Relaxed structures: I-4m2 KGa3(112) on Fd-3m Ge(100)

1 cell of KGa3(112) on 5 of Ge(100), with [11-1] along [01-3]; the film is strained by +4.8% and +2.4% in the plane and −2.1% along its normal. The learned potential PET-MAD placed the film on the substrate, for up to three pairs of terminations. DFT then relaxed up to 6 Å on each side of the interface, with the rest of the substrate held and the rest of the film rigid, and the same atoms of each slab alone.

The interface (54 Ga, 80 Ge, 10 H and 18 K atoms), relaxed in r2SCAN+rVV10:
162
Lattice="4.0008 8.0016 0 -8.0016 4.0008 0 0 0 60.48" pbc="T T F"
H -2.807 2.016 7.933
H -1.188 2.007 7.938
H -6.807 6.016 7.933
H -5.189 6.008 7.938
H -2.807 6.016 7.933
H -1.188 6.008 7.938
H 1.194 6.016 7.933
H 2.812 6.008 7.938
H -2.807 10.017 7.933
H -1.188 10.009 7.938
Ge -3.996 2.009 8.877
Ge 0.005 2.009 8.877
Ge -3.996 6.01 8.877
Ge 0.005 6.01 8.877
Ge -3.996 10.011 8.877
Ge 0.003 0.008 10.255
Ge -3.997 4.009 10.255
Ge 0.003 4.009 10.255
Ge -3.997 8.01 10.255
Ge 0.003 8.01 10.255
Ge -5.998 4.005 11.664
Ge -1.997 4.005 11.664
Ge 2.004 4.005 11.664
Ge -1.997 8.006 11.664
Ge 2.004 8.006 11.664
Ge -1.999 2.005 13.085
Ge -6 6.005 13.085
Ge -1.999 6.005 13.085
Ge 2.001 6.005 13.085
Ge -2 10.006 13.085
Ge -4.001 2 14.502
Ge 0 2 14.502
Ge -4.001 6.001 14.502
Ge 0 6.001 14.502
Ge -4.001 10.002 14.502
Ge 0 0 15.916
Ge -4.001 4.001 15.916
Ge 0 4.001 15.916
Ge -4.001 8.002 15.916
Ge 0 8.002 15.916
Ge -6.001 4.001 17.331
Ge -2 4.001 17.331
Ge 2 4.001 17.331
Ge -2 8.002 17.331
Ge 2 8.002 17.331
Ge -2 2 18.745
Ge -6.001 6.001 18.745
Ge -2 6.001 18.745
Ge 2 6.001 18.745
Ge -2 10.002 18.745
Ge -4.001 2 20.16
Ge 0 2 20.16
Ge -4.001 6.001 20.16
Ge 0 6.001 20.16
Ge -4.001 10.002 20.16
Ge 0 0 21.574
Ge -4.001 4.001 21.574
Ge 0 4.001 21.574
Ge -4.001 8.002 21.574
Ge 0 8.002 21.574
Ge -6.001 4.001 22.989
Ge -2 4.001 22.989
Ge 2 4.001 22.989
Ge -2 8.002 22.989
Ge 2 8.002 22.989
Ge -2 2 24.403
Ge -6.001 6.001 24.403
Ge -2 6.001 24.403
Ge 2 6.001 24.403
Ge -2 10.002 24.403
Ge -4.008 2.012 25.827
Ge 0.015 2.028 25.779
Ge -4.011 5.937 25.792
Ge -4.011 10.037 25.83
Ge 0.005 6.043 25.866
Ge -3.979 7.952 27.116
Ge -0.012 0.088 27.235
Ge 0.03 3.987 27.22
Ge -4.096 3.98 27.289
Ge -0.018 8.074 27.314
Ge -2.01 3.935 28.564
Ge -5.906 7.894 28.594
Ge -2.096 8.093 28.648
Ge 2.024 8.149 28.711
Ge -6.119 3.966 28.797
Ge 2.525 6.013 29.796
Ge -1.799 6.004 29.867
Ge -5.896 5.956 30.246
Ge -2.773 9.97 30.176
Ge -2.031 2.186 30.265
Ga 0.396 5.388 30.949
Ga -3.665 5.152 31.322
Ga 0.021 2.862 31.501
K -4.685 8.061 32.111
Ga -3.534 2.718 32.273
Ga -1.423 6.842 32.296
Ga -1.646 9.379 32.436
K 2.335 7.758 32.503
Ga 0.022 4.818 33.414
K -6.312 4.786 33.508
Ga -2.748 5.176 33.815
Ga -1.517 2.77 33.949
Ga -3.151 9.382 34.49
Ga 2.029 4.879 34.997
Ga -3.945 7.004 35.345
K 0.132 7.991 35.291
Ga -4.37 11 35.889
Ga -0.682 1.576 36.094
K -4.567 3.485 36.215
Ga -6.487 6.84 36.571
K -1.386 5.063 37.125
Ga -3.032 8.86 37.129
Ga 2.335 5.414 37.527
Ga -4.533 6.876 38.003
Ga -2.156 1.467 38.139
Ga -0.932 8.938 38.617
K -6.851 4.079 39.015
Ga 1.083 7.11 39.012
Ga -3.299 3.074 39.539
K 0.392 3.625 39.905
Ga -3.552 5.581 39.888
Ga -1.437 6.937 40.244
Ga 2.018 8.957 40.802
K -4.338 9.162 40.798
Ga -0.617 9.512 41.2
Ga 0.517 6.973 41.676
Ga -5.108 5.565 41.812
Ga 0.117 1.033 42.29
Ga -5.87 3.207 42.685
K -1.801 4.176 42.688
Ga -6.251 7.172 43.212
Ga 1.497 5.678 43.561
K -2.56 7.723 43.578
Ga -4.389 11.035 43.917
Ga -4.935 5.054 44.475
K 0.712 9.259 44.471
Ga 0.432 1.607 44.872
Ga -2.435 11.071 45.349
Ga -0.059 5.663 45.485
Ga -2.835 5.131 45.963
Ga -0.82 3.304 46.358
K -4.753 8.274 46.361
Ga -1.201 7.27 46.885
Ga -1.454 9.777 47.234
K 2.49 7.821 47.251
Ga -3.269 3.114 47.594
K -6.072 5.265 48.043
Ga 0.108 5.194 48.131
Ga -2.541 5.61 48.571
Ga -1.269 3.14 49.061
Ga -3.047 9.807 49.16
Ga 2.246 5.219 49.502
Ga -3.845 7.434 49.852
K 0.32 8.37 50.025
Ga -0.216 1.713 50.833
Ga -4.373 11.21 50.786
Ga -6.057 6.98 51.194
K -4.607 3.887 51.284
Ga -2.52 9.093 51.613
K -0.658 5.168 51.979
Ga -5.104 9.141 52.131
Ga -3.632 6.944 52.555

The strained slab of I-4m2 KGa3(112) alone (54 Ga and 18 K atoms), relaxed in r2SCAN+rVV10:
72
Lattice="4.0008 8.0016 0 -8.0016 4.0008 0 0 0 35.84" pbc="T T F"
Ga 0.364 5.2 7.011
Ga -2.321 4.877 7.521
K -4.476 7.798 7.598
Ga -0.587 2.969 8.02
Ga -1.152 6.97 8.325
K 2.193 7.758 8.28
Ga -1.341 9.422 8.815
Ga -3.487 3.045 8.862
K -6.404 4.999 9.643
Ga -0.123 4.946 9.752
Ga -2.708 5.362 10.165
Ga -1.54 2.873 10.484
Ga -2.973 9.39 10.665
Ga 2.078 4.934 11.112
Ga -3.969 7.097 11.524
K 0.273 7.965 11.605
Ga -4.338 11.003 11.979
Ga -0.594 1.53 12.384
K -4.653 3.549 12.384
Ga -6.481 6.928 12.75
K -1.381 5.151 13.305
Ga -3.027 8.948 13.309
Ga 2.341 5.501 13.706
Ga -4.527 6.964 14.183
Ga -2.151 1.555 14.319
Ga -0.926 9.025 14.797
K -6.845 4.167 15.194
Ga 1.088 7.198 15.192
Ga -3.293 3.162 15.719
K 0.398 3.713 16.084
Ga -3.547 5.669 16.067
Ga -1.431 7.025 16.423
Ga -1.978 1.044 16.982
K -4.333 9.249 16.978
Ga -0.611 9.6 17.379
Ga 0.522 7.061 17.856
Ga -5.103 5.653 17.992
Ga 0.123 1.121 18.47
Ga -5.864 3.295 18.865
K -1.796 4.264 18.867
Ga -6.245 7.26 19.392
Ga 1.503 5.766 19.74
K -2.554 7.811 19.757
Ga -4.383 11.123 20.096
Ga -4.93 5.142 20.655
K 0.717 9.347 20.651
Ga 0.438 1.695 21.052
Ga -2.429 11.159 21.529
Ga -0.053 5.751 21.665
Ga -2.829 5.219 22.143
Ga -0.815 3.392 22.538
K -4.748 8.362 22.54
Ga -1.196 7.358 23.065
K 2.496 7.909 23.43
Ga -1.449 9.865 23.413
Ga -3.263 3.202 23.773
K -6.066 5.353 24.222
Ga 0.114 5.282 24.311
Ga -2.536 5.698 24.751
Ga -1.263 3.228 25.241
Ga -3.041 9.895 25.34
Ga 2.252 5.307 25.682
Ga -3.839 7.522 26.032
K 0.326 8.458 26.205
Ga -0.21 1.801 27.012
Ga 3.634 7.297 26.966
Ga -6.052 7.068 27.374
K -4.602 3.975 27.464
Ga -2.514 9.181 27.792
K -0.652 5.256 28.159
Ga -5.099 9.229 28.311
Ga -3.626 7.032 28.734
